Relaxed structures from a DFT study of Cl substituting for Mo at the coincidence interface of tetragonal MoSi2(110) with N-terminated TiN(111)

They can include metastable forms and reference structures, such as a clean host or a free molecule. Learned potentials proposed many of the starting structures, and made any amorphous part.

A periodic cell (ClMo25N36Si52Ti27), relaxed in r2SCAN with the first 30 atoms held:
141
Lattice="9.0347 0 0 4.4959 7.8367 0 1.022 0.5919 23.6454" pbc="T T T"
Ti 1.481 0.875 19.153
Ti 4.508 0.895 19.246
Ti 7.517 0.874 19.198
Ti 2.994 3.488 19.2
Ti 5.972 3.499 19.177
Ti 9.009 3.476 19.153
Ti 4.486 6.066 19.177
Ti 10.533 6.091 19.246
Ti 7.482 6.087 19.255
N 4.514 2.606 20.216
N 9.011 5.101 20.225
N 6.029 5.245 20.211
N 12.02 5.245 20.216
N 7.388 7.903 20.225
N 10.524 2.616 20.314
N 10.594 7.89 20.313
N 7.52 2.629 20.369
N 13.536 7.84 20.369
Mo 9.047 1.76 21.849
Si 6.799 3.035 22.034
Si 11.227 3.023 22.005
Si 9.047 4.551 21.963
Si 13.53 7.013 22.034
Si 6.929 8.209 21.963
Si 11.17 8.223 22.036
Mo 4.515 1.828 22.251
Mo 6.718 5.645 22.257
Mo 11.346 5.633 22.251
Si 4.536 4.381 22.397
Si 8.975 6.952 22.472
Si 9.125 1.772 0.644
Si 6.939 0.504 0.692
Mo 6.904 3.085 0.726
Mo 4.622 7.028 0.731
Si 2.38 0.517 0.759
Si 4.645 1.785 0.758
Mo 2.364 3.09 0.807
Si 4.658 4.417 0.811
Si 9.174 4.383 0.756
Si 11.401 5.719 0.759
Mo 9.169 7.031 0.801
Si 6.864 5.692 0.851
Mo 3.541 1.119 3.019
Mo 8.057 1.125 2.993
Si 5.815 2.434 2.993
Si 10.314 2.43 3.012
Si 3.507 3.72 3.011
Si 8.036 3.717 2.998
Mo 5.784 5.039 3.021
Mo 10.301 5.046 3.018
Si 8.065 6.36 3.027
Si 12.577 6.365 2.993
Si 5.759 7.652 3
Si 10.297 7.654 3.019
Si 2.443 0.458 5.265
Si 6.969 0.464 5.252
Si 4.676 1.75 5.267
Si 9.19 1.748 5.259
Mo 2.425 3.059 5.255
Mo 6.941 3.063 5.263
Si 4.687 4.375 5.267
Si 9.209 4.375 5.258
Si 6.921 5.672 5.263
Si 11.447 5.673 5.254
Mo 4.673 6.986 5.262
Mo 9.194 6.986 5.259
Mo 3.58 1.08 7.511
Mo 8.103 1.097 7.521
Si 5.837 2.394 7.525
Si 10.37 2.397 7.496
Si 3.562 3.682 7.523
Si 8.076 3.701 7.532
Mo 5.823 5.009 7.503
Mo 10.365 5.009 7.478
Si 8.095 6.321 7.491
Si 12.614 6.324 7.527
Si 10.354 7.627 7.519
Si 5.823 7.618 7.562
Si 9.302 1.638 9.701
Mo 2.496 3.038 9.729
Si 4.709 4.353 9.724
Si 9.322 4.422 9.693
Si 6.975 5.677 9.703
Mo 9.266 6.927 9.669
Si 7.002 0.485 9.842
Si 4.726 1.686 9.768
Mo 6.89 3.108 9.778
Si 11.484 5.649 9.777
Mo 4.694 6.923 9.786
Si 2.604 0.353 9.907
Cl 8.553 3.602 11.467
Mo 1.487 0.871 12.089
Si 2.957 3.495 12.132
Si 4.515 6.118 12.139
Si 9.538 6.715 12.063
Si 5.977 3.438 12.226
N 12.172 5.159 12.945
N 4.451 2.801 12.999
N 5.834 5.139 13.001
N 10.667 2.725 13.113
N 13.498 7.676 13.091
N 7.449 7.885 13.15
N 9.074 5.455 13.245
N 10.397 7.758 13.197
N 7.202 2.715 13.307
Ti 8.939 1.788 14.148
Ti 5.952 1.605 14.287
Ti 2.971 1.742 14.331
Ti 10.449 4.428 14.297
Ti 7.558 4.464 14.287
Ti 5.997 7.011 14.343
Ti 11.948 7.008 14.287
Ti 8.782 7.103 14.41
Ti 4.465 4.378 14.472
N 1.439 0.911 15.494
N 7.484 0.886 15.459
N 2.965 3.514 15.541
N 8.984 3.513 15.453
N 4.459 6.114 15.539
N 4.476 0.923 15.586
N 5.954 3.52 15.562
N 7.451 6.103 15.574
N 10.505 6.118 15.559
Ti 7.483 2.631 16.677
Ti 10.482 2.668 16.674
Ti 5.993 5.28 16.742
Ti 8.997 5.26 16.737
Ti 13.452 7.858 16.684
Ti 4.463 2.619 16.754
Ti 12.016 5.235 16.773
Ti 7.493 7.845 16.779
Ti 10.487 7.844 16.756
N 2.965 1.767 17.948
N 6.015 1.75 17.949
N 8.99 1.753 17.935
N 7.504 4.356 17.929
N 10.496 4.356 17.941
N 5.965 6.991 17.948
N 4.486 4.361 17.974
N 8.989 6.986 17.993
N 12.009 6.997 17.957

A periodic cell (ClMo25N36Si52Ti27), relaxed in r2SCAN with the first 30 atoms held:
141
Lattice="9.0347 0 0 4.4959 7.8367 0 1.022 0.5919 23.6454" pbc="T T T"
Ti 1.481 0.875 19.153
Ti 4.508 0.895 19.246
Ti 7.517 0.874 19.198
Ti 2.994 3.488 19.2
Ti 5.972 3.499 19.177
Ti 9.009 3.476 19.153
Ti 4.486 6.066 19.177
Ti 10.533 6.091 19.246
Ti 7.482 6.087 19.255
N 4.514 2.606 20.216
N 9.011 5.101 20.225
N 6.029 5.245 20.211
N 12.02 5.245 20.216
N 7.388 7.903 20.225
N 10.524 2.616 20.314
N 10.594 7.89 20.313
N 7.52 2.629 20.369
N 13.536 7.84 20.369
Mo 9.047 1.76 21.849
Si 6.799 3.035 22.034
Si 11.227 3.023 22.005
Si 9.047 4.551 21.963
Si 13.53 7.013 22.034
Si 6.929 8.209 21.963
Si 11.17 8.223 22.036
Mo 4.515 1.828 22.251
Mo 6.718 5.645 22.257
Mo 11.346 5.633 22.251
Si 4.536 4.381 22.397
Si 8.975 6.952 22.472
Si 6.902 0.525 0.71
Si 9.091 1.793 0.654
Mo 6.871 3.106 0.742
Mo 4.585 7.05 0.742
Si 2.348 0.536 0.762
Si 4.611 1.805 0.768
Mo 2.331 3.11 0.816
Si 4.626 4.441 0.819
Si 9.143 4.406 0.764
Si 11.367 5.737 0.769
Mo 9.135 7.051 0.818
Si 6.831 5.718 0.859
Mo 3.476 1.16 3.037
Mo 7.991 1.162 3.018
Si 5.755 2.473 3.002
Si 10.25 2.47 3.023
Si 3.44 3.759 3.03
Si 7.976 3.76 3.014
Mo 5.723 5.081 3.039
Mo 10.239 5.082 3.042
Si 12.508 6.404 3.003
Si 5.693 7.69 3.012
Si 8.005 6.401 3.053
Si 10.23 7.69 3.052
Si 2.352 0.513 5.267
Si 6.867 0.514 5.31
Si 4.588 1.803 5.265
Si 9.099 1.809 5.274
Mo 2.327 3.122 5.301
Mo 6.855 3.123 5.276
Si 4.591 4.433 5.275
Si 9.121 4.44 5.294
Si 6.842 5.734 5.305
Si 11.345 5.73 5.287
Mo 4.574 7.043 5.277
Mo 9.103 7.04 5.306
Mo 3.451 1.166 7.519
Mo 8.002 1.181 7.544
Si 5.728 2.464 7.49
Si 7.956 3.781 7.53
Mo 5.687 5.077 7.506
Si 12.476 6.399 7.547
Si 5.695 7.673 7.492
Si 10.217 2.467 7.586
Si 3.428 3.771 7.553
Mo 10.223 5.087 7.587
Si 8.001 6.423 7.639
Si 10.19 7.685 7.691
Si 2.3 0.509 9.695
Si 6.923 0.543 9.738
Si 4.562 1.917 9.69
Si 4.533 4.473 9.724
Si 9 4.527 9.737
Si 6.795 5.691 9.67
Mo 2.341 3.115 9.802
Mo 6.74 3.152 9.757
Mo 4.63 6.993 9.773
Si 9.002 1.786 9.938
Si 11.26 5.829 9.888
Cl 8.804 7.913 10.941
Mo 9.015 3.369 11.912
Mo 1.38 0.972 11.997
Si 3.007 3.458 12.108
Si 6.027 3.488 12.131
Si 4.594 6.198 12.124
Si 10.554 6.159 12.194
N 12.082 5.245 12.86
N 4.492 2.855 12.955
N 5.831 5.158 12.97
N 9.247 5.284 13.028
N 7.34 2.716 13.097
N 10.709 2.759 13.127
N 13.538 7.673 13.144
N 10.586 7.64 13.16
N 7.421 7.898 13.239
Ti 9.012 1.756 14.123
Ti 6.042 1.594 14.223
Ti 7.649 4.436 14.221
Ti 8.88 7.022 14.219
Ti 3.027 1.714 14.332
Ti 6.056 6.996 14.354
Ti 12.051 7.016 14.414
Ti 4.539 4.35 14.477
Ti 10.518 4.371 14.456
N 1.483 0.898 15.489
N 4.532 0.866 15.485
N 7.54 0.894 15.467
N 6.016 3.494 15.491
N 9.016 3.478 15.469
N 7.53 6.096 15.518
N 3.022 3.485 15.551
N 4.518 6.091 15.553
N 10.537 6.098 15.554
Ti 7.508 2.617 16.66
Ti 10.529 2.637 16.7
Ti 6.031 5.253 16.728
Ti 9.017 5.271 16.727
Ti 7.554 7.834 16.726
Ti 10.488 7.823 16.728
Ti 13.502 7.842 16.722
Ti 4.497 2.614 16.751
Ti 12.077 5.213 16.787
N 2.997 1.745 17.939
N 6.032 1.74 17.939
N 9.009 1.747 17.939
N 7.529 4.349 17.924
N 10.514 4.352 17.944
N 6.002 6.983 17.933
N 4.516 4.348 17.978
N 9.013 6.977 17.993
N 12.023 6.995 17.959

A periodic cell (ClMo25N36Si52Ti27), relaxed in r2SCAN with the first 30 atoms held:
141
Lattice="9.0347 0 0 4.4959 7.8367 0 1.022 0.5919 23.6454" pbc="T T T"
Ti 1.481 0.875 19.153
Ti 4.508 0.895 19.246
Ti 7.517 0.874 19.198
Ti 2.994 3.488 19.2
Ti 5.972 3.499 19.177
Ti 9.009 3.476 19.153
Ti 4.486 6.066 19.177
Ti 10.533 6.091 19.246
Ti 7.482 6.087 19.255
N 4.514 2.606 20.216
N 9.011 5.101 20.225
N 6.029 5.245 20.211
N 12.02 5.245 20.216
N 7.388 7.903 20.225
N 10.524 2.616 20.314
N 10.594 7.89 20.313
N 7.52 2.629 20.369
N 13.536 7.84 20.369
Mo 9.047 1.76 21.849
Si 6.799 3.035 22.034
Si 11.227 3.023 22.005
Si 9.047 4.551 21.963
Si 13.53 7.013 22.034
Si 6.929 8.209 21.963
Si 11.17 8.223 22.036
Mo 4.515 1.828 22.251
Mo 6.718 5.645 22.257
Mo 11.346 5.633 22.251
Si 4.536 4.381 22.397
Si 8.975 6.952 22.472
Si 9.088 1.802 0.649
Si 6.898 0.535 0.708
Mo 6.865 3.116 0.74
Mo 4.582 7.059 0.738
Si 2.344 0.545 0.762
Si 4.607 1.813 0.768
Mo 2.327 3.119 0.811
Si 4.621 4.449 0.817
Si 9.137 4.414 0.762
Si 11.365 5.747 0.766
Mo 9.132 7.06 0.812
Si 6.825 5.726 0.858
Mo 3.47 1.172 3.031
Mo 7.987 1.181 3.012
Si 5.743 2.49 3.006
Si 10.243 2.487 3.022
Si 3.434 3.777 3.022
Si 7.963 3.773 3.009
Mo 5.711 5.095 3.038
Mo 10.228 5.104 3.028
Si 7.99 6.416 3.042
Si 12.505 6.421 3.004
Si 5.688 7.709 3.008
Si 10.225 7.711 3.039
Si 2.331 0.541 5.275
Si 6.88 0.555 5.281
Si 4.572 1.841 5.28
Si 9.094 1.836 5.298
Mo 2.318 3.147 5.264
Mo 6.84 3.138 5.281
Si 4.573 4.449 5.301
Si 9.097 4.456 5.256
Si 6.801 5.741 5.302
Si 11.342 5.752 5.262
Mo 4.567 7.073 5.277
Mo 9.088 7.069 5.283
Mo 3.433 1.195 7.513
Si 10.264 2.551 7.532
Si 7.981 3.786 7.545
Mo 5.663 5.096 7.545
Mo 10.19 5.149 7.476
Si 7.919 6.427 7.499
Si 12.496 6.394 7.505
Si 10.221 7.759 7.504
Mo 8.014 1.229 7.607
Si 5.71 2.518 7.561
Si 3.368 3.784 7.605
Si 5.667 7.731 7.596
Si 11.225 6.038 9.631
Si 4.494 1.909 9.742
Mo 9.046 7.154 9.657
Si 2.342 0.593 9.8
Si 6.707 0.647 9.827
Mo 6.854 3.222 9.79
Si 8.773 4.753 9.75
Si 6.707 5.887 9.752
Mo 4.482 6.954 9.81
Si 4.654 4.337 10.103
Si 8.787 1.585 10.244
Cl 10.863 3.911 10.551
Mo 9.024 3.428 12.047
Mo 1.401 0.865 12.075
Si 9.122 7.05 12.109
Si 6.106 3.525 12.169
Si 3.352 3.577 12.16
Si 4.525 6.075 12.159
N 10.887 2.738 12.929
N 4.636 2.758 13.041
N 12.237 5.149 13.037
N 5.9 5.152 13.036
N 9.068 5.384 13.058
N 13.532 7.615 13.146
N 7.646 7.787 13.064
N 7.374 2.697 13.164
N 10.411 7.762 13.199
Ti 9.01 1.725 14.148
Ti 6.034 1.63 14.242
Ti 3.052 1.665 14.311
Ti 7.649 4.418 14.251
Ti 10.531 4.372 14.252
Ti 6.115 7.002 14.277
Ti 11.969 6.986 14.268
Ti 4.555 4.357 14.523
Ti 9.006 6.928 14.515
N 1.506 0.874 15.475
N 4.538 0.887 15.545
N 7.534 0.862 15.451
N 3.021 3.478 15.522
N 9.046 3.476 15.465
N 4.52 6.09 15.546
N 10.56 6.07 15.544
N 6.039 3.487 15.55
N 7.501 6.076 15.574
Ti 7.511 2.604 16.682
Ti 10.55 2.617 16.655
Ti 6.058 5.253 16.745
Ti 13.527 7.824 16.68
Ti 4.509 2.593 16.763
Ti 9.04 5.233 16.757
Ti 12.019 5.223 16.757
Ti 7.522 7.845 16.756
Ti 10.509 7.834 16.763
N 2.991 1.748 17.945
N 9.019 1.736 17.931
N 7.525 4.337 17.936
N 10.527 4.335 17.942
N 5.996 6.98 17.941
N 12.036 6.983 17.949
N 6.039 1.741 17.952
N 4.504 4.354 17.967
N 9.017 6.966 17.999

A periodic cell (ClMo25N36Si52Ti27), relaxed in r2SCAN with the first 30 atoms held:
141
Lattice="9.0347 0 0 4.4959 7.8367 0 1.022 0.5919 23.6454" pbc="T T T"
Ti 1.481 0.875 19.153
Ti 4.508 0.895 19.246
Ti 7.517 0.874 19.198
Ti 2.994 3.488 19.2
Ti 5.972 3.499 19.177
Ti 9.009 3.476 19.153
Ti 4.486 6.066 19.177
Ti 10.533 6.091 19.246
Ti 7.482 6.087 19.255
N 4.514 2.606 20.216
N 9.011 5.101 20.225
N 6.029 5.245 20.211
N 12.02 5.245 20.216
N 7.388 7.903 20.225
N 10.524 2.616 20.314
N 10.594 7.89 20.313
N 7.52 2.629 20.369
N 13.536 7.84 20.369
Mo 9.047 1.76 21.849
Si 6.799 3.035 22.034
Si 11.227 3.023 22.005
Si 9.047 4.551 21.963
Si 13.53 7.013 22.034
Si 6.929 8.209 21.963
Si 11.17 8.223 22.036
Mo 4.515 1.828 22.251
Mo 6.718 5.645 22.257
Mo 11.346 5.633 22.251
Si 4.536 4.381 22.397
Si 8.975 6.952 22.472
Si 9.114 1.762 0.647
Si 6.926 0.493 0.699
Mo 6.891 3.074 0.733
Mo 4.609 7.016 0.738
Si 2.368 0.507 0.761
Si 4.633 1.775 0.763
Mo 2.352 3.079 0.809
Si 4.646 4.406 0.816
Si 9.162 4.374 0.759
Si 11.389 5.707 0.766
Mo 9.158 7.021 0.807
Si 6.852 5.681 0.853
Mo 3.518 1.099 3.025
Mo 8.034 1.105 3.002
Si 5.794 2.414 2.998
Si 10.29 2.41 3.018
Si 3.482 3.699 3.022
Si 8.014 3.697 3.009
Mo 5.76 5.019 3.029
Mo 10.277 5.025 3.027
Si 8.04 6.339 3.027
Si 12.552 6.344 3.001
Si 5.736 7.633 3.007
Si 10.275 7.634 3.031
Si 2.408 0.428 5.267
Si 6.944 0.438 5.265
Si 4.645 1.725 5.273
Si 9.16 1.721 5.275
Mo 2.389 3.03 5.271
Mo 6.915 3.026 5.275
Si 4.656 4.345 5.279
Si 9.174 4.343 5.276
Si 6.89 5.64 5.271
Si 11.409 5.639 5.273
Mo 4.635 6.962 5.274
Mo 9.159 6.954 5.263
Mo 3.533 1.047 7.507
Si 10.32 2.357 7.544
Si 3.517 3.644 7.532
Mo 5.784 4.973 7.492
Mo 10.305 4.956 7.513
Si 8.04 6.264 7.514
Si 12.579 6.259 7.54
Si 10.264 7.578 7.465
Mo 8.069 1.051 7.579
Si 5.806 2.37 7.559
Si 8.036 3.666 7.566
Si 5.791 7.579 7.56
Si 11.435 7.939 9.634
Si 4.63 1.642 9.73
Si 4.667 4.305 9.707
Mo 9.191 6.881 9.67
Si 9.284 1.752 9.833
Mo 2.45 3.024 9.768
Mo 6.859 3.044 9.778
Si 9.186 4.311 9.836
Si 11.397 5.526 9.81
Si 6.951 5.569 9.754
Mo 4.72 6.825 9.761
Si 2.523 0.283 9.853
Cl 7.141 1.22 11.384
Mo 1.511 0.919 12.032
Si 3.014 3.522 12.138
Si 4.53 6.16 12.137
Si 6.099 3.607 12.21
Si 9.109 6.927 12.161
N 12.195 5.187 12.945
N 4.538 2.863 12.97
N 5.868 5.222 13.022
N 10.69 2.758 13.075
N 13.538 7.703 13.1
N 7.608 7.814 13.059
N 9.014 5.437 13.226
N 7.314 2.855 13.275
N 10.344 7.753 13.271
Ti 9.002 1.813 14.094
Ti 10.459 4.438 14.238
Ti 3.006 1.713 14.284
Ti 5.978 1.7 14.281
Ti 7.617 4.497 14.298
Ti 6.066 7.046 14.3
Ti 11.932 7.05 14.256
Ti 4.49 4.399 14.469
Ti 8.95 7.043 14.579
N 7.509 0.913 15.441
N 9.018 3.53 15.449
N 1.48 0.92 15.475
N 2.988 3.524 15.517
N 4.484 6.134 15.524
N 4.503 0.956 15.587
N 5.973 3.534 15.559
N 7.461 6.12 15.595
N 10.532 6.121 15.557
Ti 4.472 2.627 16.747
Ti 7.495 2.639 16.672
Ti 10.514 2.668 16.65
Ti 6.014 5.283 16.747
Ti 13.486 7.872 16.664
Ti 9.009 5.269 16.771
Ti 12.006 5.265 16.755
Ti 7.503 7.869 16.784
Ti 10.508 7.874 16.774
N 2.972 1.778 17.947
N 9.002 1.76 17.926
N 7.51 4.357 17.937
N 10.515 4.356 17.942
N 5.971 7 17.942
N 6.027 1.769 17.951
N 4.486 4.371 17.97
N 9.002 6.995 18.007
N 12.027 7.005 17.954

A slab (ClMo25N36Si52Ti27), relaxed in r2SCAN with the first 30 atoms held:
141
Lattice="9.0347 0 0 4.4959 7.8367 0 0 0 35.65" pbc="T T F"
Ti 1.481 0.875 12.351
Ti 4.508 0.895 12.445
Ti 7.517 0.874 12.396
Ti 2.994 3.488 12.399
Ti 5.972 3.499 12.375
Ti 9.009 3.476 12.351
Ti 4.486 6.066 12.375
Ti 10.533 6.091 12.445
Ti 7.482 6.087 12.453
N 2.892 0.066 13.424
N 4.514 2.606 13.414
N 9.011 5.101 13.424
N 6.029 5.245 13.409
N 12.02 5.245 13.414
N 6.098 0.053 13.511
N 10.524 2.616 13.512
N 0.005 0.003 13.567
N 7.52 2.629 13.567
Mo 9.047 1.76 15.047
Si 2.433 0.372 15.161
Si 6.674 0.386 15.235
Si 2.192 3.023 15.203
Si 6.799 3.035 15.232
Si 9.047 4.551 15.161
Si 4.495 7.013 15.232
Mo 4.515 1.828 15.449
Mo 11.346 5.633 15.449
Mo 6.718 5.645 15.455
Si 4.536 4.381 15.595
Si 8.975 6.952 15.67
N 2.998 0.001 6.501
N 6.01 0.002 6.505
N 9.02 0.001 6.502
N 4.497 2.613 6.504
N 7.507 2.613 6.502
N 10.519 2.613 6.5
N 5.995 5.226 6.502
N 9.007 5.226 6.501
N 12.018 5.227 6.504
Ti 2.991 1.741 7.241
Ti 6 1.741 7.247
Ti 9.014 1.741 7.234
Ti 4.49 4.354 7.247
Ti 7.501 4.354 7.242
Ti 10.512 4.355 7.241
Ti 5.988 6.966 7.242
Ti 9 6.966 7.247
Ti 12.01 6.965 7.247
N 1.497 0.873 8.787
N 4.506 0.868 8.789
N 7.514 0.873 8.792
N 2.989 3.485 8.782
N 6.004 3.486 8.78
N 9.016 3.49 8.787
N 4.491 6.099 8.78
N 7.51 6.103 8.783
N 10.509 6.103 8.788
Ti 3.012 0.008 9.9
Ti 6.017 0.006 9.921
Ti 9.022 0 9.893
Ti 4.508 2.617 9.909
Ti 7.507 2.615 9.893
Ti 10.533 2.622 9.878
Ti 6.01 5.234 9.898
Ti 9.019 5.235 9.9
Ti 12.027 5.234 9.909
N 2.994 1.748 11.124
N 6.013 1.745 11.138
N 9.014 1.741 11.128
N 7.511 4.358 11.121
N 10.519 4.354 11.124
N 5.997 6.973 11.121
N 12.019 6.974 11.138
N 4.494 4.357 11.15
N 9.01 6.972 11.154
Si 10.125 2.384 17.501
Si 3.377 1.128 17.615
Si 7.934 1.116 17.561
Si 5.643 2.396 17.616
Mo 7.901 3.697 17.587
Si 10.173 4.994 17.614
Si 12.4 6.328 17.617
Mo 5.618 7.638 17.588
Mo 3.365 3.702 17.666
Si 5.654 5.028 17.669
Si 7.862 6.307 17.71
Mo 10.165 7.641 17.659
Si 2.239 0.443 19.871
Si 6.777 0.445 19.895
Mo 4.517 1.746 19.89
Mo 9.033 1.753 19.866
Si 2.255 3.06 19.879
Si 6.791 3.063 19.857
Si 4.483 4.35 19.888
Si 9.015 4.348 19.871
Mo 6.761 5.668 19.89
Mo 11.277 5.675 19.888
Si 4.516 6.991 19.859
Si 9.038 6.988 19.896
Si 3.394 1.105 22.14
Si 7.924 1.108 22.142
Si 5.635 2.402 22.138
Si 10.149 2.397 22.142
Mo 3.373 3.716 22.145
Mo 7.895 3.716 22.135
Si 10.164 5.024 22.147
Si 12.402 6.318 22.135
Mo 5.63 7.622 22.14
Mo 10.152 7.625 22.146
Si 5.641 5.02 22.163
Si 7.88 6.316 22.151
Si 2.252 0.443 24.412
Si 6.783 0.453 24.396
Mo 9.038 1.748 24.388
Mo 4.513 1.759 24.37
Si 2.248 3.045 24.44
Si 6.78 3.054 24.42
Si 9.001 4.345 24.395
Si 4.487 4.359 24.423
Mo 6.761 5.664 24.427
Mo 11.287 5.666 24.418
Si 4.513 6.973 24.425
Si 9.022 6.988 24.41
Si 10.108 5.073 26.541
Si 3.399 1.135 26.645
Si 5.6 2.373 26.647
Mo 3.363 3.669 26.625
Mo 7.926 3.725 26.627
Mo 5.622 7.598 26.59
Mo 10.133 7.68 26.575
Si 7.918 1.155 26.658
Si 5.656 4.875 26.661
Si 7.858 6.446 26.714
Si 12.386 6.468 26.73
Si 10.172 2.263 26.831
Si 10.305 6.292 28.611
Mo 10.182 3.821 28.715
Si 7.887 5.029 28.73
Si 3.486 5.061 28.68
Si 5.767 6.242 28.678
Cl 10.215 3.149 30.901

A slab (Mo26N36Si52Ti27), relaxed in r2SCAN with the first 30 atoms held:
141
Lattice="9.0347 0 0 4.4959 7.8367 0 0 0 35.65" pbc="T T F"
Ti 1.481 0.875 12.351
Ti 4.508 0.895 12.445
Ti 7.517 0.874 12.396
Ti 2.994 3.488 12.399
Ti 5.972 3.499 12.375
Ti 9.009 3.476 12.351
Ti 4.486 6.066 12.375
Ti 10.533 6.091 12.445
Ti 7.482 6.087 12.453
N 2.892 0.066 13.424
N 4.514 2.606 13.414
N 9.011 5.101 13.424
N 6.029 5.245 13.409
N 12.02 5.245 13.414
N 6.098 0.053 13.511
N 10.524 2.616 13.512
N 0.005 0.003 13.567
N 7.52 2.629 13.567
Mo 9.047 1.76 15.047
Si 2.433 0.372 15.161
Si 6.674 0.386 15.235
Si 2.192 3.023 15.203
Si 6.799 3.035 15.232
Si 9.047 4.551 15.161
Si 4.495 7.013 15.232
Mo 4.515 1.828 15.449
Mo 11.346 5.633 15.449
Mo 6.718 5.645 15.455
Si 4.536 4.381 15.595
Si 8.975 6.952 15.67
N 2.998 0.001 6.501
N 6.01 0.002 6.505
N 9.02 0.001 6.502
N 4.497 2.613 6.504
N 7.507 2.613 6.502
N 10.519 2.613 6.5
N 5.995 5.226 6.502
N 9.007 5.226 6.501
N 12.018 5.227 6.504
Ti 2.991 1.741 7.241
Ti 6 1.741 7.247
Ti 9.014 1.741 7.234
Ti 4.49 4.354 7.247
Ti 7.501 4.354 7.242
Ti 10.512 4.355 7.241
Ti 5.989 6.966 7.242
Ti 9 6.966 7.247
Ti 12.01 6.965 7.247
N 1.497 0.873 8.787
N 4.506 0.868 8.789
N 7.514 0.873 8.792
N 2.989 3.485 8.782
N 6.004 3.486 8.78
N 9.016 3.49 8.787
N 4.491 6.099 8.78
N 7.51 6.104 8.783
N 10.509 6.103 8.789
Ti 3.012 0.008 9.9
Ti 6.017 0.006 9.92
Ti 9.022 0 9.893
Ti 4.508 2.617 9.909
Ti 7.507 2.615 9.893
Ti 10.533 2.622 9.878
Ti 6.01 5.234 9.899
Ti 9.019 5.235 9.899
Ti 12.027 5.234 9.909
N 2.994 1.747 11.124
N 6.013 1.745 11.138
N 9.014 1.741 11.128
N 7.511 4.358 11.121
N 10.519 4.354 11.124
N 5.997 6.973 11.121
N 12.019 6.974 11.138
N 4.494 4.357 11.151
N 9.01 6.972 11.154
Si 10.124 2.385 17.498
Si 3.378 1.129 17.615
Si 7.934 1.116 17.557
Si 5.641 2.396 17.616
Mo 7.9 3.698 17.592
Si 10.174 4.995 17.615
Si 12.399 6.328 17.617
Mo 5.617 7.639 17.591
Mo 3.365 3.703 17.667
Si 5.655 5.029 17.668
Si 7.861 6.307 17.709
Mo 10.164 7.642 17.661
Si 2.238 0.443 19.871
Si 6.773 0.444 19.89
Mo 4.516 1.747 19.895
Mo 9.032 1.753 19.869
Si 2.256 3.062 19.877
Si 6.791 3.065 19.861
Si 9.014 4.349 19.871
Si 4.483 4.352 19.884
Mo 6.76 5.67 19.893
Mo 11.276 5.676 19.894
Si 4.515 6.992 19.86
Si 9.037 6.988 19.896
Si 3.395 1.105 22.14
Si 7.919 1.107 22.116
Si 5.633 2.403 22.143
Si 10.146 2.399 22.13
Mo 3.376 3.72 22.147
Mo 7.895 3.718 22.146
Si 12.4 6.319 22.145
Si 5.644 5.024 22.163
Si 10.163 5.028 22.151
Si 7.875 6.315 22.152
Mo 5.628 7.624 22.15
Mo 10.148 7.625 22.152
Si 2.256 0.44 24.422
Si 6.789 0.454 24.382
Mo 4.514 1.762 24.384
Mo 9.025 1.752 24.368
Si 2.273 3.07 24.386
Si 6.771 3.063 24.426
Si 4.488 4.361 24.425
Si 9.004 4.357 24.426
Mo 6.757 5.667 24.448
Mo 11.287 5.671 24.444
Si 4.516 6.976 24.449
Si 9.013 6.986 24.402
Si 10.167 2.266 26.488
Mo 10.141 7.687 26.545
Mo 3.349 3.684 26.644
Si 10.107 5.101 26.619
Mo 5.631 7.616 26.639
Si 3.434 1.132 26.706
Si 7.91 1.164 26.679
Si 5.606 2.393 26.681
Mo 7.948 3.736 26.664
Si 5.635 4.872 26.675
Si 7.856 6.402 26.729
Si 12.41 6.429 26.789
Mo 10.301 3.591 28.546
Si 5.865 6.096 28.692
Si 10.346 6.741 28.657
Si 3.423 5.014 28.878
Si 8.039 4.906 28.991
Mo 10.21 5.104 30.246
